Relaxed surfaces of CaTiAu2Sn2 (I-42d)

Miller indices refer to the conventional cell with roughly a = 6.5 Å, c = 13.1 Å. A slab's termination, or an adsorbate's site, needn't be the most stable one. Unless it was free, the lattice is the bulk crystal's, which may come from another functional.

A (101) slab (16 Au, 8 Ca, 16 Sn and 8 Ti atoms), relaxed in r2SCAN:
48
Lattice="6.4756 0 0 0 14.6236 0 0 0 26.6322" pbc="T T F"
Ca 6.392 9.971 8.001
Au 4.403 12.258 8.03
Sn 3.083 9.856 8.062
Ca 4.656 1.148 8.331
Sn 0.727 3.353 8.604
Au 1.555 0.792 9.207
Au 4.665 7.773 9.211
Sn 3.128 5.551 9.526
Sn 6.472 13.234 9.556
Ti 6.315 5.759 9.892
Ti 3.019 13.259 9.973
Au 1.65 10.954 10.284
Au 4.967 3.538 10.402
Ti 3.074 8.837 11.093
Sn 6.384 8.806 11.054
Sn 3.162 1.587 11.219
Ti 6.427 1.506 11.321
Au 1.597 6.685 11.675
Au 4.829 14.051 11.743
Ca 6.42 11.753 12.517
Ca 3.216 4.446 12.624
Sn 6.424 4.474 12.641
Sn 3.157 11.79 12.551
Au 4.628 9.543 13.191
Au 1.39 2.285 13.442
Sn 3.186 7.353 13.991
Ca 6.454 7.382 14.008
Sn 6.394 0.037 14.082
Ca 3.183 0.074 14.115
Au 1.591 12.4 14.889
Au 4.835 5.143 14.957
Ti 3.189 10.322 15.311
Sn 6.4 10.241 15.414
Ti 6.312 2.99 15.54
Sn 3.146 3.022 15.579
Au 1.73 8.29 16.23
Au 4.888 0.874 16.348
Ti 3.077 6.068 16.74
Ti 6.257 13.192 16.659
Sn 6.366 6.277 17.106
Sn 3.234 13.217 17.076
Au 1.427 4.055 17.421
Au 4.793 11.036 17.425
Sn 3.965 8.474 18.028
Ca 1.418 10.68 18.301
Ca 3.154 1.857 18.631
Sn 6.321 1.971 18.57
Au 1.165 14.193 18.602

A (101) slab (8 Au, 4 Ca, 8 Sn and 4 Ti atoms), relaxed in r2SCAN with the first 9 atoms held:
24
Lattice="6.4756 0 0 -3.2378 7.3118 0 0 0 25.9355" pbc="T T F"
Ti 0 1.505 11.139
Sn 3.238 1.564 11.168
Au 1.619 6.719 11.685
Ca 3.238 4.444 12.59
Sn 0 4.503 12.619
Au 1.419 2.258 13.316
Sn 0 0.013 14.013
Ca 3.238 0.071 14.042
Au -1.619 5.108 14.947
Au 1.308 4.905 7.921
Ca 3.331 2.725 8.009
Sn -0.026 2.563 8.16
Au 1.644 0.619 9.214
Sn 3.273 5.835 9.579
Ti -0.106 5.855 9.898
Au -1.481 3.619 10.376
Ti -0.059 3.003 15.371
Sn 3.161 2.95 15.501
Au 4.956 0.958 16.304
Ti 3.216 6.114 16.78
Sn -0.089 6.153 17.161
Au 1.613 4.006 17.44
Sn 0.782 1.38 17.94
Ca 4.718 3.458 18.283

A (001) slab (8 Au, 4 Ca, 8 Sn and 4 Ti atoms), relaxed in r2SCAN:
24
Lattice="6.4756 0 0 0 6.4756 0 0 0 28.1317" pbc="T T F"
Au 1.829 4.544 8.075
Sn 3.296 0.122 9.042
Ca 6.383 0.064 8.952
Sn 6.299 3.143 9.174
Ti 3.483 2.985 9.39
Au 1.718 1.543 10.831
Au 4.67 4.926 10.827
Sn 6.435 0.001 12.35
Ca 6.441 3.238 12.43
Ti 3.215 0.008 12.453
Sn 3.205 3.231 12.477
Au 4.827 1.429 14.078
Au 1.59 5.047 14.054
Ca 3.203 3.238 15.702
Sn 6.442 3.245 15.655
Ti 6.453 6.468 15.679
Sn 3.197 6.474 15.782
Au 1.432 1.55 17.305
Au 4.956 4.933 17.301
Ti 0.245 3.491 18.742
Sn 3.061 3.333 18.957
Sn 0.058 6.353 19.09
Ca 3.145 6.412 19.18
Au 5.067 1.931 20.056

A (100) slab (32 Au, 16 Ca, 32 Sn and 16 Ti atoms), relaxed in r2SCAN:
96
Lattice="12.9513 0 0 0 13.1117 0 0 0 27.9713" pbc="T T F"
Au 2.544 1.526 8.214
Au 7.17 1.752 8.214
Au 11.545 4.275 8.566
Au 11.119 12.114 8.566
Ca 3.167 6.821 8.847
Ca 6.546 9.569 8.847
Sn 9.114 3.399 8.865
Ca 9.569 6.704 8.861
Ca 0.144 9.685 8.861
Sn 0.599 12.99 8.865
Sn 3.487 3.802 9.048
Sn 6.226 12.588 9.048
Sn 12.949 6.489 9.121
Sn 9.716 9.901 9.121
Sn 6.355 6.553 9.214
Sn 3.358 9.836 9.214
Ti 9.009 0.165 9.497
Ti 0.704 3.113 9.497
Ti 6.193 3.841 9.526
Ti 3.52 12.548 9.526
Au 11.332 1.639 9.952
Au 4.857 1.639 10.47
Au 11.332 8.195 10.808
Au 1.641 5.143 10.877
Au 8.011 5.118 10.925
Au 8.073 11.247 10.877
Au 1.702 11.271 10.925
Au 4.857 8.195 10.971
Ca 12.808 0.081 12.121
Ca 9.857 3.197 12.121
Sn 9.581 0.002 12.301
Sn 0.133 3.276 12.301
Ca 3.367 3.282 12.348
Ca 6.346 13.108 12.348
Sn 6.56 3.289 12.41
Ti 0.03 6.649 12.373
Sn 9.793 6.559 12.362
Ti 9.684 9.741 12.373
Sn 12.872 9.83 12.362
Sn 3.153 13.101 12.41
Sn 3.309 6.568 12.497
Ti 6.458 6.631 12.474
Ti 3.255 9.759 12.474
Sn 6.404 9.821 12.497
Au 11.562 4.908 13.897
Au 1.61 8.206 13.895
Au 8.103 8.184 13.895
Au 11.103 11.482 13.897
Au 1.627 1.65 14.076
Au 8.086 1.628 14.076
Au 5.086 4.926 14.074
Au 4.628 11.464 14.074
Sn 12.88 0.013 15.474
Ti 9.731 0.075 15.497
Ti 12.934 3.203 15.497
Sn 9.785 3.265 15.474
Sn 6.396 0.004 15.609
Ti 3.208 0.093 15.598
Ti 6.505 3.185 15.598
Sn 3.317 3.274 15.609
Sn 0.085 6.545 15.561
Ca 9.843 6.552 15.623
Sn 9.629 9.844 15.561
Ca 12.822 9.838 15.623
Sn 6.608 6.557 15.67
Sn 3.105 9.832 15.67
Ca 3.381 6.637 15.85
Ca 6.332 9.753 15.85
Au 11.332 1.639 17
Au 1.535 4.715 17.046
Au 8.178 11.674 17.046
Au 8.116 4.691 17.094
Au 1.597 11.698 17.094
Au 4.857 1.639 17.163
Au 11.332 8.195 17.502
Au 4.857 8.195 18.02
Ti 12.669 5.993 18.445
Ti 9.996 10.397 18.445
Ti 7.18 6.721 18.474
Ti 2.534 9.669 18.474
Sn 6.474 3.345 18.85
Sn 12.831 3.281 18.757
Sn 3.24 13.045 18.85
Sn 9.834 13.109 18.757
Sn 9.963 6.032 18.924
Sn 12.702 10.358 18.924
Ca 6.62 0.149 19.11
Ca 0.07 0.265 19.124
Ca 9.643 3.013 19.124
Ca 3.094 3.129 19.11
Sn 2.639 6.434 19.106
Sn 7.075 9.955 19.106
Au 5.07 5.559 19.405
Au 4.644 10.831 19.405
Au 0.694 8.082 19.758
Au 9.019 8.308 19.758

A (100) slab (32 Au, 16 Ca, 32 Sn and 16 Ti atoms), relaxed in r2SCAN:
96
Lattice="12.9513 0 0 0 13.1117 0 0 0 27.9713" pbc="T T F"
Au 2.426 1.563 8.004
Au 7.287 1.715 8.004
Au 11.578 4.285 8.559
Au 11.087 12.104 8.559
Ca 3.172 6.808 8.834
Ca 6.541 9.581 8.834
Sn 9.169 3.354 8.899
Ca 9.565 6.678 8.858
Ca 0.148 9.712 8.858
Sn 0.544 13.035 8.899
Sn 3.518 3.707 9.067
Sn 0.01 6.513 9.121
Sn 9.703 9.876 9.121
Sn 6.196 12.683 9.067
Sn 6.335 6.494 9.207
Sn 3.379 9.896 9.207
Ti 9.003 0.213 9.505
Ti 0.71 3.065 9.505
Ti 6.24 3.71 9.482
Ti 3.473 12.68 9.482
Au 11.332 1.639 10.052
Au 4.857 1.639 10.596
Au 11.332 8.195 10.803
Au 1.649 5.127 10.853
Au 7.993 5.082 10.912
Au 4.857 8.195 10.941
Au 1.721 11.307 10.912
Au 8.064 11.263 10.853
Ca 12.831 0.081 12.162
Ca 9.834 3.197 12.162
Sn 9.592 0.004 12.299
Sn 0.121 3.274 12.299
Sn 9.782 6.552 12.337
Sn 12.882 9.838 12.337
Sn 3.166 0.005 12.429
Ca 3.34 3.299 12.385
Sn 6.547 3.273 12.429
Ti 0.036 6.637 12.353
Ti 9.677 9.753 12.353
Ca 6.373 13.091 12.385
Sn 3.317 6.57 12.471
Ti 6.454 6.614 12.453
Ti 3.259 9.775 12.453
Sn 6.397 9.82 12.471
Au 11.56 4.907 13.891
Au 1.618 8.209 13.863
Au 8.095 8.18 13.863
Au 11.105 11.482 13.891
Au 8.094 1.624 14.108
Au 1.62 1.654 14.108
Au 5.084 4.927 14.08
Au 4.629 11.463 14.08
Sn 12.872 0.014 15.5
Ti 9.735 0.058 15.518
Ti 12.93 3.22 15.518
Sn 9.793 3.264 15.5
Sn 0.072 6.561 15.542
Sn 9.642 9.829 15.542
Ti 3.201 0.081 15.618
Ti 6.512 3.197 15.618
Sn 3.307 3.282 15.634
Ca 9.816 6.535 15.587
Ca 12.849 9.855 15.587
Sn 6.407 13.107 15.634
Sn 6.597 6.56 15.672
Sn 3.116 9.83 15.672
Ca 3.358 6.637 15.809
Ca 6.355 9.753 15.809
Au 11.332 1.639 17.031
Au 8.125 4.707 17.118
Au 1.517 4.752 17.059
Au 8.196 11.638 17.059
Au 1.589 11.682 17.118
Au 4.857 1.639 17.168
Au 11.332 8.195 17.375
Au 4.857 8.195 17.919
Ti 12.716 6.124 18.49
Ti 7.186 6.769 18.466
Ti 2.528 9.621 18.466
Ti 9.949 10.266 18.49
Sn 12.81 3.34 18.764
Sn 9.854 13.05 18.764
Sn 6.486 3.32 18.851
Sn 9.993 6.127 18.904
Sn 12.671 10.263 18.904
Sn 3.228 13.069 18.851
Ca 6.624 0.122 19.113
Ca 0.066 0.252 19.137
Ca 9.648 3.025 19.137
Ca 3.09 3.156 19.113
Sn 2.694 6.479 19.072
Sn 7.02 9.91 19.072
Au 5.102 5.548 19.412
Au 4.611 10.841 19.412
Au 0.812 8.119 19.967
Au 8.902 8.271 19.967

A (112) slab (12 Au, 6 Ca, 12 Sn and 6 Ti atoms), relaxed in r2SCAN with the first 12 atoms held:
36
Lattice="7.9966 0 0 0 9.1579 0 0 0 24.4424" pbc="T T F"
Sn 0.119 0 11.339
Sn 4.117 2.289 11.339
Sn 0.012 4.579 11.264
Sn 4.01 6.868 11.264
Au 1.49 2.431 12.124
Au 5.488 9.017 12.124
Au 5.326 4.72 12.356
Au 1.328 6.727 12.356
Ca 2.753 0 13.178
Ca 6.751 2.289 13.178
Ti 2.753 4.579 13.178
Ti 6.751 6.868 13.178
Sn 2.762 4.51 7.72
Sn 6.761 6.937 7.72
Sn 2.615 0.046 7.846
Sn 6.614 2.243 7.846
Au 0.116 4.474 8.325
Au 4.114 6.974 8.325
Au 7.969 0.09 8.585
Au 3.971 2.199 8.585
Ti 1.372 2.339 9.361
Ca 5.393 4.636 9.425
Ca 1.395 6.812 9.425
Ti 5.37 9.108 9.361
Sn 1.434 2.34 15.025
Sn 5.432 9.107 15.025
Sn 5.505 4.629 15.14
Sn 1.507 6.819 15.14
Au 2.856 4.512 15.925
Au 6.854 6.935 15.925
Au 2.769 0.081 16.143
Au 6.767 2.208 16.143
Ti 0.167 0.005 16.36
Ti 4.165 2.284 16.36
Ca 0.158 4.57 17.183
Ca 4.156 6.877 17.183
